Relaxed surfaces of Zr (P63/mmc)

Miller indices refer to the conventional cell with roughly a = 3.2 Å, c = 5.2 Å. A slab's termination, or an adsorbate's site, needn't be the most stable one. Unless it was free, the lattice is the bulk crystal's, which may come from another functional.

A (0001) slab (Zr4), relaxed in RPBE:
4
Lattice="3.2602 0 0 -1.6301 2.8234 0 0 0 22.8084" pbc="T T F"
Zr 0 1.882 7.61
Zr 1.63 0.941 10.043
Zr 0 1.882 12.765
Zr 1.63 0.941 15.199

A (0001) slab with H added as an adsorbate (HZr16), relaxed in RPBE with the first 8 atoms held:
17
Lattice="6.5203 0 0 -3.2602 5.6468 0 0 0 22.8084" pbc="T T F"
Zr 0 1.882 6.36
Zr 3.26 1.882 6.36
Zr -1.63 4.706 6.36
Zr 1.63 4.706 6.36
Zr 1.63 0.941 8.793
Zr 4.89 0.941 8.793
Zr 0 3.765 8.793
Zr 3.26 3.765 8.793
Zr 0 1.882 11.509
Zr 3.26 1.86 11.519
Zr -1.611 4.717 11.519
Zr 1.611 4.717 11.519
Zr 3.26 3.765 13.905
Zr 1.589 0.965 14.011
Zr 4.931 0.965 14.011
Zr 0 3.717 14.011
H 0 1.882 15.107

A (0001) slab with H added as an adsorbate (HZr16), relaxed in RPBE with the first 8 atoms held:
17
Lattice="6.5203 0 0 -3.2602 5.6468 0 0 0 22.8084" pbc="T T F"
Zr 0 1.882 6.36
Zr 3.26 1.882 6.36
Zr -1.63 4.706 6.36
Zr 1.63 4.706 6.36
Zr 1.63 0.941 8.793
Zr 4.89 0.941 8.793
Zr 0 3.765 8.793
Zr 3.26 3.765 8.793
Zr 0 1.885 11.52
Zr 3.26 1.882 11.502
Zr -1.628 4.704 11.52
Zr 1.628 4.704 11.52
Zr 0 3.765 13.945
Zr 1.622 0.937 13.983
Zr 4.898 0.937 13.983
Zr 3.26 3.773 13.983
H 0 0 15.071

A (0001) slab with Cl added as an adsorbate (ClZr16), relaxed in RPBE with the first 8 atoms held:
17
Lattice="6.5203 0 0 -3.2602 5.6468 0 0 0 22.8084" pbc="T T F"
Zr 0 1.882 6.36
Zr 3.26 1.882 6.36
Zr -1.63 4.706 6.36
Zr 1.63 4.706 6.36
Zr 1.63 0.941 8.793
Zr 4.89 0.941 8.793
Zr 0 3.765 8.793
Zr 3.26 3.765 8.793
Zr 0.001 1.864 11.538
Zr 3.261 1.883 11.452
Zr -1.645 4.715 11.538
Zr 1.646 4.715 11.539
Zr 0.002 3.765 13.92
Zr 1.701 0.982 13.987
Zr 4.822 0.983 13.988
Zr 3.263 3.684 13.988
Cl 6.52 0 15.851

A (0001) slab with Cl added as an adsorbate (ClZr16), relaxed in RPBE with the first 8 atoms held:
17
Lattice="6.5203 0 0 -3.2602 5.6468 0 0 0 22.8084" pbc="T T F"
Zr 0 1.882 6.36
Zr 3.26 1.882 6.36
Zr -1.63 4.706 6.36
Zr 1.63 4.706 6.36
Zr 1.63 0.941 8.793
Zr 4.89 0.941 8.793
Zr 0 3.765 8.793
Zr 3.26 3.765 8.793
Zr 3.26 1.832 11.477
Zr -1.587 4.731 11.477
Zr 1.587 4.731 11.477
Zr 0 1.882 11.657
Zr 3.26 3.765 13.741
Zr 1.669 0.919 14.08
Zr 4.851 0.919 14.08
Zr 0 3.809 14.08
Cl 0 1.882 15.982

A (0001) slab with Cl added as an adsorbate (ClZr16), relaxed in RPBE with the first 8 atoms held:
17
Lattice="6.5203 0 0 -3.2602 5.6468 0 0 0 22.8084" pbc="T T F"
Zr 0 1.882 6.36
Zr 3.26 1.882 6.36
Zr -1.63 4.706 6.36
Zr 1.63 4.706 6.36
Zr 1.63 0.941 8.793
Zr 4.89 0.941 8.793
Zr 0 3.765 8.793
Zr 3.26 3.765 8.793
Zr 1.63 4.706 11.4
Zr 0.018 1.872 11.526
Zr 3.242 1.872 11.526
Zr -1.63 4.727 11.526
Zr 4.89 0.875 13.88
Zr 0.057 3.798 13.88
Zr 3.203 3.798 13.88
Zr 1.63 0.941 14.343
Cl 1.63 0.941 16.729
